Relaxed structures from a DFT study of P on Si's site at the Si core of the basal 30° Shockley partial in SiC (P63mc)

They can include metastable forms and reference structures, such as a clean host or a free molecule. Learned potentials proposed many of the starting structures, and made any amorphous part.

The defect in the perfect supercell (C448PSi447), relaxed in r2SCAN:
896
Lattice="18.6574 -20.1532 -1.5388 18.6574 20.1532 1.5388 0 0 12.3107" pbc="T T T"
Si 17.767 -17.636 0
C 17.769 -15.744 -0.002
Si 15.991 -15.116 -0.001
Si 21.322 -15.116 -0.002
C 15.992 -13.229 0
C 21.322 -13.229 0
Si 14.215 -12.596 0
Si 19.546 -12.596 0
Si 24.877 -12.596 0
C 14.216 -10.702 0.001
C 19.547 -10.703 0.001
C 24.878 -10.702 0.001
Si 10.662 -10.078 0.001
Si 15.993 -10.078 0.001
Si 21.324 -10.078 0.001
Si 26.655 -10.078 0.001
C 10.661 -8.189 0
C 15.992 -8.19 0
C 21.323 -8.19 0
C 26.654 -8.189 0.001
Si 7.107 -7.558 -0.001
Si 12.438 -7.558 0
Si 17.769 -7.558 0
Si 23.1 -7.558 0
Si 28.43 -7.558 0
C 7.102 -5.662 -0.002
C 12.436 -5.663 -0.002
C 17.768 -5.664 -0.001
C 23.099 -5.664 -0.001
C 28.43 -5.663 -0.001
Si 5.327 -5.04 -0.005
Si 10.66 -5.039 -0.002
Si 15.991 -5.04 -0.001
Si 21.322 -5.04 -0.001
Si 26.653 -5.04 0
Si 31.981 -5.04 -0.001
C 5.317 -3.15 0.005
C 10.659 -3.151 -0.001
C 15.991 -3.151 0
C 21.323 -3.151 0
C 26.654 -3.151 0.001
C 31.986 -3.151 0.001
Si 3.551 -2.51 -0.016
Si 8.884 -2.519 -0.001
Si 14.215 -2.52 0
Si 19.546 -2.52 0
Si 24.877 -2.52 0.001
Si 30.206 -2.52 0.001
C 3.556 -0.625 0.001
C 8.885 -0.625 0.001
C 14.216 -0.625 0.001
C 19.547 -0.625 0.001
C 24.878 -0.625 0.002
C 30.209 -0.625 0.003
C 35.539 -0.625 0.006
Si 5.338 0.002 0.001
Si 10.663 -0.001 0.001
Si 15.993 -0.001 0.001
Si 21.323 -0.002 0.001
Si 26.654 -0.001 0.002
Si 31.983 0.001 0.003
C 18.662 -18.279 1.533
Si 20.436 -17.636 1.54
C 15.103 -15.74 1.538
C 20.433 -15.744 1.536
Si 18.657 -15.116 1.537
C 13.327 -13.228 1.539
C 18.658 -13.23 1.539
C 23.988 -13.229 1.538
Si 16.881 -12.597 1.539
Si 22.212 -12.596 1.539
C 11.55 -10.702 1.54
C 16.881 -10.703 1.54
C 22.212 -10.703 1.54
Si 13.327 -10.078 1.54
Si 18.658 -10.078 1.54
Si 23.989 -10.078 1.54
C 7.995 -8.188 1.538
C 13.326 -8.189 1.539
C 18.657 -8.19 1.539
C 23.988 -8.189 1.539
C 29.319 -8.189 1.54
Si 9.773 -7.558 1.538
Si 15.103 -7.558 1.539
Si 20.434 -7.558 1.539
Si 25.765 -7.558 1.539
C 9.769 -5.663 1.537
C 15.102 -5.664 1.538
C 20.434 -5.664 1.538
C 25.765 -5.664 1.538
C 31.095 -5.663 1.538
Si 7.994 -5.039 1.536
Si 13.325 -5.04 1.537
Si 18.657 -5.04 1.538
Si 23.988 -5.04 1.538
Si 29.317 -5.04 1.538
C 7.991 -3.15 1.537
C 13.325 -3.151 1.538
C 18.657 -3.151 1.539
C 23.988 -3.151 1.539
C 29.32 -3.151 1.54
Si 6.218 -2.517 1.538
Si 11.55 -2.519 1.538
Si 16.88 -2.52 1.539
Si 22.211 -2.52 1.539
Si 27.542 -2.52 1.54
Si 32.866 -2.518 1.54
C 0.891 -0.69 1.543
C 6.22 -0.624 1.541
C 11.55 -0.625 1.54
C 16.881 -0.625 1.54
C 22.212 -0.625 1.54
C 27.543 -0.625 1.541
C 32.875 -0.625 1.542
Si 2.685 -0.007 1.542
Si 8 0 1.54
Si 13.328 -0.001 1.539
Si 18.658 -0.002 1.54
Si 23.989 -0.001 1.54
Si 29.319 -0.001 1.541
Si 34.645 0.006 1.542
C 2.658 1.874 1.539
C 7.996 1.888 1.538
C 13.327 1.887 1.539
C 18.658 1.887 1.539
C 23.988 1.887 1.539
C 29.319 1.888 1.54
C 34.649 1.888 1.54
Si 4.443 2.516 1.538
Si 9.774 2.519 1.538
Si 15.104 2.518 1.539
Si 20.434 2.518 1.539
Si 25.765 2.518 1.539
Si 31.094 2.52 1.54
C 4.439 4.409 1.537
C 9.772 4.413 1.537
C 15.103 4.413 1.538
C 20.434 4.413 1.538
C 25.764 4.413 1.538
C 31.095 4.413 1.538
Si 7.996 5.038 1.537
Si 13.326 5.037 1.538
Si 18.657 5.036 1.538
Si 23.987 5.036 1.538
Si 29.317 5.037 1.538
C 7.996 6.926 1.539
C 13.327 6.926 1.539
C 18.657 6.926 1.539
C 23.988 6.926 1.539
C 29.319 6.926 1.539
Si 11.55 7.557 1.539
Si 16.881 7.556 1.539
Si 22.212 7.556 1.539
Si 27.542 7.557 1.539
C 11.551 9.452 1.54
C 16.882 9.452 1.54
C 22.212 9.452 1.54
C 27.542 9.452 1.54
Si 13.328 10.075 1.54
Si 18.658 10.071 1.54
Si 23.989 10.075 1.54
C 13.328 11.964 1.54
C 18.658 11.964 1.539
C 23.987 11.967 1.539
Si 15.102 12.593 1.539
Si 20.435 12.587 1.537
C 15.103 14.49 1.537
C 20.433 14.488 1.534
Si 18.661 15.096 1.545
C 18.688 17.02 1.591
Si 16.869 17.643 1.552
Si 17.769 -17.638 3.078
C 17.77 -15.745 3.074
Si 15.991 -15.116 3.076
Si 21.323 -15.116 3.076
C 15.993 -13.229 3.078
C 21.322 -13.229 3.077
Si 14.215 -12.596 3.078
Si 19.546 -12.596 3.078
Si 24.877 -12.596 3.077
C 14.216 -10.702 3.079
C 19.547 -10.703 3.079
C 24.878 -10.702 3.079
Si 10.662 -10.078 3.078
Si 15.993 -10.078 3.079
Si 21.324 -10.078 3.079
Si 26.655 -10.078 3.079
C 10.661 -8.189 3.077
C 15.992 -8.19 3.078
C 21.323 -8.19 3.078
C 26.654 -8.189 3.078
Si 7.107 -7.558 3.076
Si 12.438 -7.558 3.077
Si 17.769 -7.558 3.078
Si 23.1 -7.558 3.078
Si 28.43 -7.558 3.078
C 7.102 -5.662 3.074
C 12.436 -5.663 3.076
C 17.768 -5.664 3.077
C 23.099 -5.664 3.077
C 28.43 -5.663 3.077
Si 5.327 -5.04 3.076
Si 10.66 -5.039 3.076
Si 15.991 -5.04 3.076
Si 21.322 -5.04 3.077
Si 26.653 -5.04 3.077
Si 31.981 -5.04 3.077
C 5.317 -3.15 3.069
C 10.659 -3.151 3.076
C 15.991 -3.151 3.077
C 21.323 -3.151 3.078
C 26.654 -3.151 3.079
C 31.985 -3.151 3.079
Si 3.551 -2.51 3.093
Si 8.884 -2.519 3.076
Si 14.215 -2.52 3.077
Si 19.546 -2.52 3.078
Si 24.877 -2.52 3.078
Si 30.206 -2.519 3.08
C 3.556 -0.625 3.083
C 8.885 -0.625 3.079
C 14.216 -0.625 3.078
C 19.547 -0.625 3.079
C 24.878 -0.625 3.079
C 30.209 -0.625 3.08
C 35.538 -0.625 3.08
Si 5.338 0.002 3.081
Si 10.663 -0.001 3.078
Si 15.993 -0.001 3.078
Si 21.323 -0.002 3.079
Si 26.654 -0.001 3.08
Si 31.983 0.001 3.081
C 5.33 1.887 3.078
C 10.661 1.888 3.077
C 15.992 1.887 3.078
C 21.323 1.887 3.078
C 26.654 1.888 3.079
C 31.984 1.888 3.079
Si 7.11 2.52 3.077
Si 12.439 2.519 3.077
Si 17.769 2.518 3.078
Si 23.1 2.518 3.078
Si 28.43 2.519 3.079
Si 33.758 2.521 3.079
C 7.106 4.413 3.076
C 12.438 4.413 3.076
C 17.768 4.413 3.077
C 23.099 4.413 3.077
C 28.43 4.413 3.077
Si 5.33 5.037 3.076
Si 10.661 5.037 3.076
Si 15.992 5.037 3.077
Si 21.322 5.036 3.077
Si 26.652 5.037 3.077
Si 31.982 5.038 3.077
C 10.662 6.926 3.078
C 15.992 6.926 3.078
C 21.323 6.926 3.078
C 26.653 6.926 3.078
Si 8.885 7.557 3.078
Si 14.215 7.556 3.078
Si 19.546 7.555 3.078
Si 24.877 7.556 3.078
Si 30.207 7.557 3.078
C 8.886 9.451 3.079
C 14.216 9.452 3.079
C 19.547 9.451 3.079
C 24.877 9.452 3.079
Si 10.662 10.075 3.079
Si 15.992 10.073 3.079
Si 21.324 10.072 3.079
Si 26.654 10.075 3.078
C 15.992 11.964 3.078
C 21.322 11.964 3.077
Si 12.438 12.595 3.078
Si 17.767 12.587 3.077
Si 23.097 12.595 3.077
C 17.767 14.488 3.074
C 23.089 14.501 3.074
Si 15.986 15.11 3.076
Si 21.311 15.096 3.074
C 15.991 17.001 3.079
C 21.263 17.021 3.076
P 19.547 17.63 3.079
C 18.659 -18.266 4.617
Si 20.435 -17.632 4.618
C 15.103 -15.74 4.615
C 20.434 -15.74 4.615
Si 18.657 -15.116 4.615
C 13.327 -13.228 4.617
C 18.657 -13.229 4.616
C 23.988 -13.227 4.616
Si 16.88 -12.596 4.617
Si 22.212 -12.596 4.616
C 11.55 -10.702 4.617
C 16.881 -10.702 4.617
C 22.212 -10.702 4.617
Si 13.327 -10.078 4.617
Si 18.658 -10.078 4.617
Si 23.989 -10.078 4.617
C 7.995 -8.188 4.615
C 13.326 -8.189 4.616
C 18.657 -8.19 4.617
C 23.988 -8.189 4.617
C 29.32 -8.189 4.617
Si 9.773 -7.558 4.616
Si 15.103 -7.558 4.616
Si 20.434 -7.558 4.617
Si 25.765 -7.558 4.617
C 9.77 -5.663 4.614
C 15.102 -5.664 4.615
C 20.434 -5.664 4.616
C 25.765 -5.664 4.616
C 31.096 -5.663 4.615
Si 7.994 -5.04 4.614
Si 13.325 -5.04 4.615
Si 18.657 -5.04 4.616
Si 23.988 -5.04 4.616
Si 29.318 -5.039 4.616
C 7.99 -3.151 4.612
C 13.325 -3.151 4.616
C 18.657 -3.151 4.616
C 23.989 -3.151 4.617
C 29.32 -3.151 4.618
Si 6.216 -2.518 4.615
Si 11.549 -2.52 4.615
Si 16.88 -2.52 4.616
Si 22.211 -2.52 4.617
Si 27.542 -2.52 4.618
Si 32.874 -2.518 4.616
C 0.893 -0.625 4.622
C 6.22 -0.625 4.618
C 11.55 -0.625 4.617
C 16.881 -0.625 4.617
C 22.212 -0.625 4.618
C 27.544 -0.625 4.619
C 32.875 -0.625 4.619
Si 2.67 0.006 4.624
Si 7.999 0 4.618
Si 13.328 -0.001 4.617
Si 18.658 -0.002 4.617
Si 23.989 -0.001 4.618
Si 29.319 -0.001 4.619
Si 34.646 0.002 4.623
C 2.666 1.888 4.617
C 7.996 1.887 4.616
C 13.327 1.887 4.616
C 18.658 1.887 4.617
C 23.988 1.887 4.617
C 29.319 1.888 4.618
C 34.65 1.887 4.617
Si 4.445 2.521 4.617
Si 9.774 2.519 4.616
Si 15.104 2.518 4.616
Si 20.434 2.518 4.617
Si 25.765 2.518 4.617
Si 31.094 2.52 4.618
C 4.441 4.413 4.615
C 9.772 4.413 4.615
C 15.103 4.413 4.615
C 20.434 4.413 4.616
C 25.764 4.413 4.616
C 31.095 4.413 4.616
Si 7.996 5.038 4.615
Si 13.326 5.037 4.615
Si 18.657 5.036 4.616
Si 23.988 5.036 4.616
Si 29.317 5.037 4.616
C 7.996 6.926 4.616
C 13.327 6.926 4.617
C 18.657 6.926 4.617
C 23.988 6.926 4.616
C 29.319 6.926 4.617
Si 11.55 7.557 4.617
Si 16.881 7.556 4.617
Si 22.212 7.556 4.617
Si 27.542 7.557 4.617
C 11.551 9.452 4.618
C 16.882 9.452 4.618
C 22.212 9.452 4.618
C 27.542 9.452 4.617
Si 13.328 10.075 4.618
Si 18.658 10.072 4.618
Si 23.989 10.075 4.617
C 13.328 11.964 4.617
C 18.658 11.964 4.616
C 23.986 11.967 4.615
Si 15.102 12.594 4.617
Si 20.435 12.587 4.617
C 15.103 14.49 4.614
C 20.433 14.488 4.614
Si 18.661 15.096 4.604
C 18.686 17.021 4.565
Si 16.867 17.643 4.607
Si 18.651 20.146 4.635
C 17.773 14.501 6.146
C 16.005 17.003 6.15
Si 17.768 -17.632 6.156
C 17.768 -15.741 6.154
Si 15.991 -15.115 6.154
Si 21.323 -15.114 6.154
C 15.992 -13.228 6.156
C 21.323 -13.228 6.155
Si 14.215 -12.596 6.156
Si 19.546 -12.597 6.155
Si 24.877 -12.596 6.155
C 14.216 -10.702 6.156
C 19.546 -10.703 6.156
C 24.878 -10.702 6.157
Si 10.662 -10.078 6.156
Si 15.992 -10.078 6.156
Si 21.323 -10.078 6.156
Si 26.655 -10.078 6.157
C 10.661 -8.189 6.155
C 15.992 -8.19 6.155
C 21.323 -8.19 6.156
C 26.654 -8.189 6.156
Si 7.108 -7.559 6.154
Si 12.438 -7.558 6.155
Si 17.769 -7.558 6.155
Si 23.1 -7.558 6.156
Si 28.431 -7.558 6.156
C 7.105 -5.663 6.152
C 12.436 -5.663 6.153
C 17.768 -5.664 6.154
C 23.099 -5.664 6.155
C 28.431 -5.663 6.155
Si 5.331 -5.041 6.154
Si 10.66 -5.04 6.153
Si 15.991 -5.04 6.154
Si 21.322 -5.04 6.155
Si 26.653 -5.04 6.155
Si 31.984 -5.039 6.154
C 5.33 -3.151 6.154
C 10.659 -3.151 6.153
C 15.991 -3.151 6.155
C 21.323 -3.151 6.156
C 26.655 -3.151 6.157
C 31.99 -3.15 6.155
Si 3.558 -2.518 6.16
Si 8.883 -2.52 6.154
Si 14.215 -2.52 6.155
Si 19.546 -2.52 6.155
Si 24.877 -2.52 6.156
Si 30.209 -2.519 6.156
C 3.556 -0.625 6.159
C 8.885 -0.625 6.156
C 14.215 -0.625 6.156
C 19.547 -0.625 6.156
C 24.878 -0.625 6.157
C 30.21 -0.625 6.158
C 35.541 -0.624 6.159
Si 0 0.003 6.163
Si 5.334 0.001 6.158
Si 10.663 -0.001 6.156
Si 15.993 -0.001 6.156
Si 21.323 -0.002 6.156
Si 26.654 -0.001 6.157
Si 31.984 0 6.159
C 5.331 1.888 6.155
C 10.661 1.888 6.155
C 15.992 1.887 6.155
C 21.323 1.887 6.156
C 26.654 1.888 6.156
C 31.985 1.888 6.157
Si 7.11 2.52 6.155
Si 12.439 2.519 6.155
Si 17.769 2.518 6.155
Si 23.1 2.518 6.156
Si 28.43 2.519 6.157
Si 33.76 2.52 6.157
C 7.107 4.413 6.154
C 12.438 4.413 6.154
C 17.768 4.413 6.154
C 23.099 4.413 6.155
C 28.43 4.413 6.155
Si 5.331 5.039 6.154
Si 10.661 5.037 6.154
Si 15.992 5.037 6.154
Si 21.322 5.036 6.155
Si 26.653 5.037 6.155
Si 31.983 5.038 6.155
C 10.662 6.926 6.155
C 15.992 6.926 6.155
C 21.323 6.926 6.155
C 26.653 6.926 6.155
Si 8.885 7.557 6.155
Si 14.216 7.557 6.156
Si 19.546 7.555 6.156
Si 24.877 7.557 6.155
Si 30.207 7.557 6.156
C 8.886 9.452 6.157
C 14.217 9.453 6.157
C 19.547 9.452 6.157
C 24.877 9.452 6.156
Si 10.662 10.075 6.157
Si 15.993 10.075 6.157
Si 21.324 10.073 6.157
Si 26.654 10.075 6.156
C 15.994 11.967 6.155
C 21.323 11.964 6.155
Si 12.438 12.595 6.156
Si 17.77 12.595 6.153
Si 23.1 12.593 6.155
C 23.097 14.49 6.152
Si 15.991 15.114 6.151
Si 21.325 15.109 6.156
C 21.323 17.001 6.156
Si 19.562 17.644 6.162
C 18.659 -18.266 7.695
Si 20.435 -17.632 7.693
C 15.103 -15.74 7.693
C 20.434 -15.74 7.692
Si 18.657 -15.116 7.693
C 13.327 -13.227 7.694
C 18.657 -13.229 7.695
C 23.988 -13.227 7.694
Si 16.88 -12.596 7.694
Si 22.212 -12.596 7.694
C 11.55 -10.702 7.695
C 16.881 -10.702 7.695
C 22.212 -10.702 7.695
Si 13.327 -10.078 7.695
Si 18.658 -10.078 7.695
Si 23.989 -10.078 7.695
C 7.996 -8.189 7.694
C 13.326 -8.189 7.694
C 18.657 -8.19 7.694
C 23.988 -8.189 7.695
C 29.32 -8.188 7.695
Si 9.773 -7.558 7.693
Si 15.103 -7.558 7.694
Si 20.434 -7.558 7.694
Si 25.765 -7.558 7.695
C 9.771 -5.663 7.692
C 15.102 -5.664 7.693
C 20.434 -5.664 7.693
C 25.765 -5.664 7.694
C 31.098 -5.662 7.693
Si 7.996 -5.04 7.692
Si 13.325 -5.04 7.693
Si 18.657 -5.04 7.693
Si 23.988 -5.04 7.694
Si 29.319 -5.039 7.694
C 7.995 -3.151 7.693
C 13.325 -3.151 7.693
C 18.657 -3.151 7.694
C 23.989 -3.151 7.695
C 29.323 -3.151 7.695
Si 6.222 -2.519 7.693
Si 11.549 -2.52 7.693
Si 16.88 -2.52 7.694
Si 22.211 -2.52 7.695
Si 27.543 -2.52 7.695
Si 32.875 -2.518 7.696
C 0.891 -0.625 7.698
C 6.22 -0.625 7.696
C 11.55 -0.625 7.695
C 16.881 -0.625 7.695
C 22.212 -0.625 7.695
C 27.544 -0.625 7.696
C 32.875 -0.625 7.697
Si 2.668 0.002 7.697
Si 7.999 0 7.695
Si 13.328 -0.001 7.695
Si 18.658 -0.002 7.695
Si 23.989 -0.001 7.695
Si 29.32 -0.001 7.697
Si 34.649 0.001 7.697
C 2.667 1.888 7.694
C 7.997 1.888 7.694
C 13.327 1.887 7.694
C 18.658 1.887 7.694
C 23.988 1.887 7.695
C 29.32 1.887 7.695
C 34.651 1.888 7.696
Si 4.444 2.521 7.694
Si 9.774 2.519 7.694
Si 15.104 2.518 7.694
Si 20.434 2.518 7.694
Si 25.765 2.518 7.695
Si 31.095 2.519 7.695
C 4.442 4.413 7.692
C 9.772 4.413 7.693
C 15.103 4.413 7.693
C 20.434 4.413 7.693
C 25.764 4.413 7.694
C 31.095 4.413 7.693
Si 7.996 5.038 7.693
Si 13.326 5.037 7.693
Si 18.657 5.036 7.693
Si 23.988 5.037 7.693
Si 29.318 5.037 7.694
C 7.996 6.926 7.694
C 13.327 6.926 7.694
C 18.657 6.926 7.694
C 23.988 6.926 7.694
C 29.319 6.926 7.694
Si 11.55 7.557 7.694
Si 16.881 7.556 7.694
Si 22.211 7.556 7.694
Si 27.542 7.557 7.694
C 11.552 9.452 7.696
C 16.882 9.453 7.696
C 22.212 9.452 7.696
C 27.542 9.452 7.695
Si 13.328 10.075 7.696
Si 18.658 10.075 7.695
Si 23.989 10.074 7.695
C 13.329 11.965 7.695
C 18.658 11.967 7.693
C 23.988 11.964 7.694
Si 15.104 12.596 7.694
Si 20.435 12.593 7.694
C 15.107 14.492 7.691
C 20.433 14.49 7.691
Si 18.659 15.113 7.692
C 18.658 17.003 7.684
Si 16.881 17.637 7.695
Si 17.769 -17.637 9.234
C 17.769 -15.744 9.233
Si 15.991 -15.116 9.232
Si 21.323 -15.116 9.231
C 15.993 -13.229 9.233
C 21.322 -13.229 9.233
Si 14.215 -12.596 9.233
Si 19.546 -12.596 9.233
Si 24.877 -12.596 9.233
C 14.216 -10.702 9.234
C 19.547 -10.703 9.234
C 24.878 -10.702 9.234
Si 10.662 -10.078 9.234
Si 15.993 -10.078 9.234
Si 21.324 -10.078 9.234
Si 26.655 -10.078 9.234
C 10.661 -8.189 9.233
C 15.992 -8.19 9.233
C 21.323 -8.19 9.233
C 26.654 -8.189 9.234
Si 7.108 -7.559 9.232
Si 12.438 -7.558 9.233
Si 17.769 -7.558 9.233
Si 23.1 -7.558 9.233
Si 28.431 -7.558 9.233
C 7.105 -5.663 9.23
C 12.436 -5.663 9.232
C 17.768 -5.664 9.232
C 23.099 -5.664 9.232
C 28.431 -5.663 9.232
Si 5.331 -5.041 9.229
Si 10.66 -5.04 9.231
Si 15.991 -5.04 9.232
Si 21.322 -5.04 9.232
Si 26.653 -5.04 9.232
Si 31.984 -5.039 9.233
C 5.33 -3.151 9.232
C 10.659 -3.151 9.232
C 15.991 -3.151 9.232
C 21.323 -3.151 9.233
C 26.655 -3.151 9.234
C 31.991 -3.15 9.236
Si 3.558 -2.518 9.228
Si 8.883 -2.52 9.233
Si 14.215 -2.52 9.232
Si 19.546 -2.52 9.233
Si 24.877 -2.52 9.234
Si 30.209 -2.519 9.235
C 3.556 -0.625 9.236
C 8.885 -0.625 9.234
C 14.215 -0.625 9.234
C 19.547 -0.625 9.234
C 24.878 -0.625 9.235
C 30.21 -0.625 9.236
C 35.541 -0.624 9.237
Si 0 0.003 9.232
Si 5.334 0.001 9.234
Si 10.663 -0.001 9.234
Si 15.993 -0.001 9.234
Si 21.323 -0.002 9.234
Si 26.654 -0.001 9.235
Si 31.984 0 9.235
C 5.332 1.888 9.233
C 10.662 1.888 9.233
C 15.992 1.887 9.233
C 21.323 1.887 9.233
C 26.654 1.888 9.234
C 31.985 1.888 9.235
Si 7.11 2.52 9.232
Si 12.439 2.519 9.233
Si 17.769 2.518 9.233
Si 23.1 2.518 9.233
Si 28.43 2.519 9.234
Si 33.76 2.52 9.233
C 7.107 4.413 9.231
C 12.438 4.413 9.232
C 17.768 4.413 9.232
C 23.099 4.413 9.232
C 28.43 4.413 9.232
Si 5.331 5.039 9.231
Si 10.661 5.038 9.232
Si 15.992 5.037 9.232
Si 21.322 5.036 9.232
Si 26.653 5.037 9.232
Si 31.983 5.038 9.232
C 10.662 6.926 9.233
C 15.992 6.926 9.233
C 21.323 6.926 9.233
C 26.653 6.926 9.233
Si 8.885 7.557 9.233
Si 14.216 7.557 9.233
Si 19.546 7.557 9.233
Si 24.877 7.556 9.233
Si 30.207 7.557 9.233
C 8.886 9.452 9.234
C 14.217 9.452 9.235
C 19.546 9.453 9.234
C 24.877 9.452 9.234
Si 10.663 10.076 9.234
Si 15.993 10.075 9.234
Si 21.324 10.074 9.234
Si 26.654 10.075 9.234
C 15.993 11.966 9.233
C 21.323 11.964 9.232
Si 12.439 12.595 9.233
Si 17.769 12.595 9.233
Si 23.1 12.594 9.232
C 17.77 14.493 9.23
C 23.098 14.49 9.23
Si 15.993 15.115 9.231
Si 21.324 15.112 9.23
C 15.997 17.004 9.234
C 21.322 17.002 9.232
Si 19.55 17.636 9.234
C 18.662 -18.278 10.779
Si 20.436 -17.636 10.77
C 15.103 -15.74 10.771
C 20.433 -15.744 10.771
Si 18.657 -15.116 10.771
C 13.327 -13.227 10.772
C 18.658 -13.229 10.772
C 23.988 -13.229 10.772
Si 16.88 -12.597 10.772
Si 22.212 -12.596 10.772
C 11.55 -10.702 10.773
C 16.881 -10.703 10.773
C 22.212 -10.703 10.773
Si 13.327 -10.078 10.773
Si 18.658 -10.078 10.773
Si 23.989 -10.078 10.773
C 7.995 -8.188 10.772
C 13.326 -8.189 10.772
C 18.657 -8.19 10.772
C 23.988 -8.189 10.772
C 29.32 -8.189 10.773
Si 9.773 -7.558 10.771
Si 15.103 -7.558 10.772
Si 20.434 -7.558 10.772
Si 25.765 -7.558 10.772
C 9.77 -5.663 10.77
C 15.102 -5.664 10.771
C 20.434 -5.664 10.771
C 25.765 -5.664 10.771
C 31.096 -5.663 10.77
Si 7.994 -5.04 10.77
Si 13.325 -5.04 10.771
Si 18.657 -5.04 10.771
Si 23.988 -5.04 10.771
Si 29.318 -5.04 10.771
C 7.991 -3.151 10.773
C 13.325 -3.151 10.771
C 18.657 -3.151 10.772
C 23.989 -3.151 10.772
C 29.32 -3.151 10.773
Si 6.217 -2.518 10.771
Si 11.55 -2.52 10.771
Si 16.88 -2.52 10.772
Si 22.211 -2.52 10.772
Si 27.542 -2.52 10.773
Si 32.875 -2.518 10.776
C 0.893 -0.625 10.774
C 6.22 -0.625 10.774
C 11.55 -0.625 10.773
C 16.881 -0.625 10.773
C 22.212 -0.625 10.773
C 27.544 -0.625 10.774
C 32.875 -0.625 10.776
Si 2.67 0.006 10.77
Si 7.999 0 10.773
Si 13.328 -0.001 10.772
Si 18.658 -0.002 10.773
Si 23.989 -0.001 10.773
Si 29.319 -0.001 10.774
Si 34.647 0.002 10.771
C 2.667 1.888 10.771
C 7.996 1.887 10.772
C 13.327 1.887 10.772
C 18.658 1.887 10.772
C 23.988 1.887 10.772
C 29.319 1.888 10.773
C 34.651 1.887 10.774
Si 4.445 2.521 10.77
Si 9.774 2.519 10.771
Si 15.104 2.518 10.771
Si 20.434 2.518 10.772
Si 25.765 2.518 10.773
Si 31.094 2.52 10.773
C 4.441 4.413 10.77
C 9.772 4.413 10.77
C 15.103 4.413 10.771
C 20.434 4.413 10.771
C 25.764 4.413 10.771
C 31.095 4.413 10.771
Si 7.996 5.038 10.77
Si 13.326 5.037 10.771
Si 18.657 5.036 10.771
Si 23.988 5.037 10.771
Si 29.317 5.037 10.771
C 7.996 6.926 10.772
C 13.327 6.926 10.772
C 18.657 6.926 10.772
C 23.988 6.926 10.772
C 29.319 6.926 10.772
Si 11.55 7.557 10.772
Si 16.881 7.556 10.772
Si 22.211 7.556 10.772
Si 27.542 7.557 10.772
C 11.552 9.452 10.773
C 16.882 9.453 10.773
C 22.212 9.452 10.773
C 27.542 9.452 10.773
Si 13.328 10.075 10.773
Si 18.658 10.075 10.773
Si 23.989 10.074 10.773
C 13.329 11.965 10.773
C 18.658 11.967 10.773
C 23.988 11.964 10.771
Si 15.104 12.595 10.772
Si 20.435 12.593 10.77
C 15.107 14.492 10.771
C 20.433 14.49 10.768
Si 18.659 15.113 10.769
C 18.659 17.003 10.782
Si 16.882 17.636 10.774
C 5.33 1.887 12.31
C 10.661 1.888 12.31
C 15.992 1.887 12.311
C 21.323 1.887 12.311
C 26.654 1.888 12.312
C 31.984 1.888 12.312
Si 7.11 2.52 12.31
Si 12.439 2.519 12.31
Si 17.769 2.518 12.311
Si 23.1 2.518 12.311
Si 28.43 2.519 12.312
Si 33.758 2.521 12.311
C 7.106 4.413 12.309
C 12.438 4.413 12.309
C 17.768 4.413 12.31
C 23.099 4.413 12.31
C 28.43 4.413 12.31
Si 5.33 5.037 12.309
Si 10.661 5.038 12.309
Si 15.992 5.037 12.31
Si 21.322 5.036 12.31
Si 26.652 5.037 12.31
Si 31.982 5.038 12.31
C 10.662 6.926 12.311
C 15.992 6.926 12.31
C 21.323 6.926 12.311
C 26.653 6.926 12.311
Si 8.885 7.557 12.311
Si 14.216 7.557 12.311
Si 19.546 7.555 12.311
Si 24.877 7.557 12.311
Si 30.207 7.557 12.311
C 8.886 9.452 12.312
C 14.217 9.453 12.312
C 19.547 9.452 12.312
C 24.877 9.452 12.312
Si 10.662 10.075 12.312
Si 15.993 10.075 12.312
Si 21.324 10.073 12.311
Si 26.654 10.075 12.312
C 15.994 11.967 12.312
C 21.323 11.964 12.31
Si 12.438 12.595 12.311
Si 17.77 12.595 12.312
Si 23.1 12.593 12.309
C 17.773 14.5 12.314
C 23.097 14.49 12.307
Si 15.991 15.113 12.311
Si 21.325 15.109 12.304
C 16.006 17.003 12.319
C 21.323 17.001 12.308
Si 19.563 17.643 12.305
Si 18.65 20.147 13.838
